Relaxed structures: monolayer GeSe on Rh(111)

The learned potential PET-MAD placed the sheet on the contact. DFT then relaxed the sheet and the contact's outer planes.

The sheet on a slab of the contact (Ge10Rh56Se10), relaxed in r2SCAN+rVV10:
76
Lattice="0 4.6279 0 -18.8415 0 0 0 0 25.6049" pbc="T T F"
Rh -16.15 0 7.006
Rh -13.458 0 7.006
Rh -10.767 0 7.006
Rh -8.075 0 7.006
Rh -5.383 0 7.006
Rh -2.692 0 7.006
Rh 0 0 7.006
Rh -17.496 2.314 7.006
Rh -14.804 2.314 7.006
Rh -12.112 2.314 7.006
Rh -9.421 2.314 7.006
Rh -6.729 2.314 7.006
Rh -4.037 2.314 7.006
Rh -1.346 2.314 7.006
Rh -16.15 1.543 9.149
Rh -13.458 1.543 9.149
Rh -10.767 1.543 9.149
Rh -8.075 1.543 9.149
Rh -5.383 1.543 9.149
Rh -2.692 1.543 9.149
Rh 0 1.543 9.149
Rh -17.496 3.857 9.149
Rh -14.804 3.857 9.149
Rh -12.112 3.857 9.149
Rh -9.421 3.857 9.149
Rh -6.729 3.857 9.149
Rh -4.037 3.857 9.149
Rh -1.346 3.857 9.149
Rh -17.496 0.771 11.299
Rh -14.804 0.771 11.299
Rh -12.112 0.771 11.299
Rh -9.421 0.771 11.299
Rh -6.729 0.771 11.299
Rh -4.037 0.771 11.299
Rh -1.346 0.771 11.299
Rh -16.15 3.085 11.299
Rh -13.458 3.085 11.299
Rh -10.767 3.085 11.299
Rh -8.075 3.085 11.299
Rh -5.383 3.085 11.299
Rh -2.692 3.085 11.299
Rh 0 3.085 11.299
Rh -14.804 2.31 13.339
Rh -6.707 2.305 13.394
Rh -4.059 2.305 13.394
Rh -17.49 2.275 13.522
Rh -12.118 2.275 13.523
Rh -9.394 2.281 13.468
Rh -1.372 2.281 13.467
Rh -10.759 4.618 13.466
Rh -0.007 4.617 13.466
Rh -8.071 0.006 13.685
Rh -2.695 0.006 13.685
Rh -16.15 4.618 13.757
Rh -13.457 4.619 13.758
Rh -5.383 0.02 14.244
Ge -18.792 3.229 15.436
Ge -10.815 3.229 15.434
Ge -14.803 3.313 15.484
Ge -7.083 3.284 15.561
Ge -3.681 3.285 15.561
Se -16.668 1.444 15.728
Se -12.94 1.445 15.728
Se -8.951 1.432 15.761
Se -1.811 1.433 15.763
Se -5.382 1.477 16.205
Se -14.804 3.871 17.986
Se -7.315 3.776 18.132
Se -3.451 3.776 18.133
Ge -16.75 0.862 18.324
Ge -12.859 0.862 18.325
Se -18.552 3.806 18.304
Se -11.056 3.805 18.303
Ge -9.204 0.828 18.384
Ge -1.563 0.828 18.386
Ge -5.383 0.718 18.607

The sheet on a slab of the contact (Ge10Rh70Se10), relaxed in r2SCAN+rVV10:
90
Lattice="0 4.6279 0 -18.8415 0 0 0 0 27.8101" pbc="T T F"
Rh -17.496 0.771 7.011
Rh -14.804 0.771 7.011
Rh -12.112 0.771 7.011
Rh -9.421 0.771 7.011
Rh -6.729 0.771 7.011
Rh -4.037 0.771 7.011
Rh -1.346 0.771 7.011
Rh -16.15 3.085 7.011
Rh -13.458 3.085 7.011
Rh -10.767 3.085 7.011
Rh -8.075 3.085 7.011
Rh -5.383 3.085 7.011
Rh -2.692 3.085 7.011
Rh 0 3.085 7.011
Rh -16.15 0 9.157
Rh -13.458 0 9.157
Rh -10.767 0 9.157
Rh -8.075 0 9.157
Rh -5.383 0 9.157
Rh -2.692 0 9.157
Rh 0 0 9.157
Rh -17.496 2.314 9.157
Rh -14.804 2.314 9.157
Rh -12.112 2.314 9.157
Rh -9.421 2.314 9.157
Rh -6.729 2.314 9.157
Rh -4.037 2.314 9.157
Rh -1.346 2.314 9.157
Rh -16.15 1.543 11.323
Rh -13.458 1.543 11.323
Rh -10.767 1.543 11.323
Rh -8.075 1.543 11.323
Rh -5.383 1.543 11.323
Rh -2.692 1.543 11.323
Rh 0 1.543 11.323
Rh -17.496 3.857 11.323
Rh -14.804 3.857 11.323
Rh -12.112 3.857 11.323
Rh -9.421 3.857 11.323
Rh -6.729 3.857 11.323
Rh -4.037 3.857 11.323
Rh -1.346 3.857 11.323
Rh -17.496 0.771 13.505
Rh -14.804 0.771 13.505
Rh -12.112 0.771 13.505
Rh -9.421 0.771 13.505
Rh -6.729 0.771 13.505
Rh -4.037 0.771 13.505
Rh -1.346 0.771 13.505
Rh -16.15 3.085 13.505
Rh -13.458 3.085 13.505
Rh -10.767 3.085 13.505
Rh -8.075 3.085 13.505
Rh -5.383 3.085 13.505
Rh -2.692 3.085 13.505
Rh 0 3.085 13.505
Rh -1.346 2.307 15.532
Rh -12.09 2.303 15.585
Rh -9.443 2.303 15.585
Rh -17.498 2.283 15.719
Rh -14.78 2.285 15.657
Rh -6.753 2.285 15.657
Rh -4.035 2.283 15.721
Rh -16.143 4.624 15.664
Rh -5.391 4.625 15.664
Rh -13.46 0.007 15.902
Rh -8.073 0.007 15.901
Rh -18.839 4.614 15.959
Rh -2.693 4.614 15.957
Rh -10.767 0.012 16.43
Ge -16.197 3.234 17.639
Ge -5.337 3.235 17.637
Ge -1.342 3.322 17.68
Ge -12.475 3.283 17.757
Ge -9.057 3.284 17.756
Se -18.326 1.448 17.924
Se -3.2 1.446 17.922
Se -14.339 1.433 17.955
Se -7.192 1.435 17.956
Se -10.766 1.473 18.389
Se -1.346 3.859 20.168
Se -12.697 3.769 20.324
Se -8.837 3.769 20.323
Ge -18.239 0.858 20.514
Ge -3.295 0.857 20.511
Se -16.438 3.802 20.543
Se -5.095 3.8 20.534
Ge -14.587 0.82 20.586
Ge -6.947 0.819 20.585
Ge -10.767 0.717 20.79
